Relaxed structures from a DFT study of hexafluoroacetylacetone (enol) adsorbed on bare Si(100), with buckled dimers (p(2×2))

They can include metastable forms and reference structures, such as a clean host or a free molecule. Learned potentials proposed many of the starting structures, and made any amorphous part.

A slab (C5F6H18O2Si56), relaxed in r2SCAN+rVV10 with the first 32 atoms held:
87
Lattice="10.8715 0 0 0 10.8715 0 0 0 30" pbc="T T F"
H 0.814 0.797 5.007
H 6.227 0.815 5
H 1.92 1.904 5.007
H 7.338 1.927 5
H 3.515 3.532 5.007
H 8.969 3.509 5
H 4.622 4.638 5.007
H 10.08 4.62 5
H 6.25 6.233 5.007
H 0.791 6.251 5
H 7.356 7.339 5.007
H 1.903 7.362 5
H 3.533 8.945 5
H 8.951 8.968 5.007
H 4.644 10.056 5
H 10.057 10.074 5.007
Si 0 0 5.929
Si 5.436 0 5.929
Si 2.718 2.718 5.929
Si 8.154 2.718 5.929
Si 0 5.436 5.929
Si 5.436 5.436 5.929
Si 2.718 8.154 5.929
Si 8.154 8.154 5.929
Si 4.077 1.359 7.287
Si 9.513 1.359 7.287
Si 1.359 4.077 7.287
Si 6.795 4.077 7.287
Si 4.077 6.795 7.287
Si 9.513 6.795 7.287
Si 1.359 9.513 7.287
Si 6.795 9.513 7.287
Si 8.146 0.01 8.645
Si 5.476 2.676 8.641
Si 10.83 2.759 8.641
Si 2.709 5.446 8.644
Si 8.158 5.429 8.647
Si 0.042 8.12 8.642
Si 5.39 8.198 8.644
Si 2.736 10.852 8.643
Si 1.345 1.372 9.891
Si 4.096 4.055 9.91
Si 6.765 6.818 9.912
Si 9.537 9.502 9.916
Si 6.808 1.335 10.087
Si 9.492 4.095 10.091
Si 1.384 6.788 10.084
Si 4.061 9.527 10.109
Si 2.742 2.682 11.214
Si 5.433 5.431 11.249
Si 8.155 8.153 11.236
Si 0.034 10.859 11.231
Si 5.446 0.001 11.51
Si 8.131 2.728 11.489
Si 10.863 5.46 11.472
Si 2.717 8.144 11.517
Si 9.582 1.306 12.716
Si 1.416 4.004 12.678
Si 4.072 1.493 12.753
Si 6.642 4.067 12.778
Si 4.225 6.793 12.788
Si 9.51 6.936 12.76
Si 6.786 9.352 12.773
Si 1.24 9.536 12.762
Si 3.467 4.718 13.525
Si 7.457 6.123 13.503
Si 8.861 10.106 13.502
Si 0.571 2.163 13.849
Si 2.253 0.497 13.85
Si 5.012 3.119 14.233
Si 5.886 7.7 14.23
Si 10.457 8.576 14.198
F 9.991 4.405 15.444
O 2.531 0.27 15.511
C 0.498 2.496 15.766
F 9.006 2.542 15.966
O 1.637 3.343 15.981
C 10.121 3.274 16.165
C 1.548 0.304 16.428
C 0.584 1.228 16.563
F 1.88 8.871 16.806
H 1.962 3.184 16.877
H 10.737 1.074 17.358
C 1.71 10.048 17.425
F 10.141 3.632 17.46
F 0.66 9.938 18.247
F 2.804 10.257 18.183

A slab (C5F6H18O2Si56), relaxed in r2SCAN+rVV10 with the first 32 atoms held:
87
Lattice="10.8715 0 0 0 10.8715 0 0 0 30" pbc="T T F"
H 0.814 0.797 5.007
H 6.227 0.815 5
H 1.92 1.904 5.007
H 7.338 1.927 5
H 3.515 3.532 5.007
H 8.969 3.509 5
H 4.622 4.638 5.007
H 10.08 4.62 5
H 6.25 6.233 5.007
H 0.791 6.251 5
H 7.356 7.339 5.007
H 1.903 7.362 5
H 3.533 8.945 5
H 8.951 8.968 5.007
H 4.644 10.056 5
H 10.057 10.074 5.007
Si 0 0 5.929
Si 5.436 0 5.929
Si 2.718 2.718 5.929
Si 8.154 2.718 5.929
Si 0 5.436 5.929
Si 5.436 5.436 5.929
Si 2.718 8.154 5.929
Si 8.154 8.154 5.929
Si 4.077 1.359 7.287
Si 9.513 1.359 7.287
Si 1.359 4.077 7.287
Si 6.795 4.077 7.287
Si 4.077 6.795 7.287
Si 9.513 6.795 7.287
Si 1.359 9.513 7.287
Si 6.795 9.513 7.287
Si 8.145 0.01 8.645
Si 5.477 2.684 8.642
Si 10.825 2.763 8.644
Si 2.71 5.446 8.645
Si 8.172 5.416 8.643
Si 0.04 8.112 8.641
Si 5.394 8.195 8.641
Si 2.722 10.865 8.647
Si 1.329 1.383 9.912
Si 4.101 4.066 9.916
Si 6.781 6.807 9.891
Si 9.531 9.491 9.91
Si 6.82 1.353 10.084
Si 9.497 4.091 10.11
Si 1.372 6.771 10.087
Si 4.056 9.53 10.091
Si 2.719 2.718 11.236
Si 5.47 5.423 11.231
Si 8.177 8.118 11.214
Si 10.869 10.867 11.248
Si 5.427 0.025 11.472
Si 8.152 2.709 11.518
Si 0.01 5.437 11.511
Si 2.695 8.164 11.489
Si 4.145 6.741 12.716
Si 6.851 9.441 12.678
Si 9.661 1.358 12.787
Si 4.074 1.501 12.76
Si 1.35 3.917 12.774
Si 6.675 4.101 12.764
Si 9.508 6.929 12.754
Si 1.206 9.504 12.779
Si 2.022 0.687 13.506
Si 3.424 4.671 13.504
Si 8.902 10.155 13.524
Si 6.005 7.6 13.847
Si 7.689 5.934 13.853
Si 0.45 2.264 14.23
Si 5.021 3.14 14.2
Si 10.447 8.557 14.235
F 4.553 9.844 15.444
O 7.969 5.712 15.514
C 5.932 7.934 15.764
F 3.57 7.981 15.969
O 7.071 8.78 15.978
C 4.685 8.713 16.165
C 6.982 5.743 16.427
C 6.016 6.666 16.56
F 7.323 3.439 16.806
H 7.384 8.637 16.881
C 7.142 4.614 17.424
H 5.294 6.509 17.352
F 4.709 9.072 17.46
F 6.085 4.498 18.237
F 8.227 4.829 18.191

A slab (C5F6H18O2Si56), relaxed in r2SCAN+rVV10 with the first 32 atoms held:
87
Lattice="10.8715 0 0 0 10.8715 0 0 0 30" pbc="T T F"
H 0.814 0.797 5.007
H 6.227 0.815 5
H 1.92 1.904 5.007
H 7.338 1.927 5
H 3.515 3.532 5.007
H 8.969 3.509 5
H 4.622 4.638 5.007
H 10.08 4.62 5
H 6.25 6.233 5.007
H 0.791 6.251 5
H 7.356 7.339 5.007
H 1.903 7.362 5
H 3.533 8.945 5
H 8.951 8.968 5.007
H 4.644 10.056 5
H 10.057 10.074 5.007
Si 0 0 5.929
Si 5.436 0 5.929
Si 2.718 2.718 5.929
Si 8.154 2.718 5.929
Si 0 5.436 5.929
Si 5.436 5.436 5.929
Si 2.718 8.154 5.929
Si 8.154 8.154 5.929
Si 4.077 1.359 7.287
Si 9.513 1.359 7.287
Si 1.359 4.077 7.287
Si 6.795 4.077 7.287
Si 4.077 6.795 7.287
Si 9.513 6.795 7.287
Si 1.359 9.513 7.287
Si 6.795 9.513 7.287
Si 8.149 0.009 8.647
Si 5.475 2.68 8.641
Si 10.832 2.761 8.641
Si 8.165 5.425 8.645
Si 2.7 5.457 8.644
Si 0.048 8.107 8.643
Si 5.397 8.182 8.644
Si 2.728 10.861 8.642
Si 1.343 1.381 9.907
Si 4.092 4.071 9.896
Si 6.775 6.8 9.922
Si 9.544 9.49 9.906
Si 6.814 1.347 10.089
Si 9.505 4.106 10.09
Si 1.373 6.778 10.113
Si 4.049 9.514 10.08
Si 0.006 0.003 11.243
Si 2.685 2.765 11.212
Si 5.404 5.449 11.248
Si 8.158 8.156 11.232
Si 8.175 2.717 11.484
Si 10.863 5.437 11.525
Si 2.719 8.158 11.519
Si 5.438 10.848 11.46
Si 4.008 1.431 12.66
Si 6.733 4.128 12.741
Si 6.788 9.371 12.744
Si 9.664 1.373 12.762
Si 1.37 3.945 12.772
Si 4.198 6.776 12.774
Si 9.511 6.957 12.78
Si 1.203 9.502 12.788
Si 1.953 0.708 13.499
Si 7.432 6.219 13.52
Si 8.834 10.196 13.476
Si 4.865 3.259 13.862
Si 3.198 4.946 13.867
Si 0.416 2.307 14.232
Si 5.838 7.756 14.208
Si 10.393 8.629 14.222
O 5.085 2.846 15.495
C 3.181 5.085 15.821
F 2.186 7.23 15.781
F 0.863 5.526 16.049
F 3.819 0.431 16.088
O 4.444 5.69 16.104
C 3.985 2.772 16.283
C 2.088 6.01 16.332
C 3.059 3.728 16.443
C 3.901 1.443 16.988
H 4.659 5.526 17.032
H 2.207 3.511 17.073
F 4.998 1.215 17.724
F 2.156 6.173 17.669
F 2.836 1.353 17.789

The free adsorbate (C5F6H2O2), relaxed in r2SCAN+rVV10:
15
C5F6H2O2
O 2.046 -0.284 -0.087
C 0.972 -0.823 0.2
C -0.296 -0.175 0.117
C -0.307 1.119 -0.317
O 0.76 1.792 -0.651
C -1.582 1.929 -0.461
F -1.525 3.027 0.302
F -2.654 1.219 -0.095
F -1.747 2.315 -1.731
C 1.003 -2.304 0.627
F 0.012 -2.585 1.487
F 0.836 -3.079 -0.458
F 2.159 -2.621 1.197
H -1.209 -0.679 0.385
H 1.532 1.15 -0.514
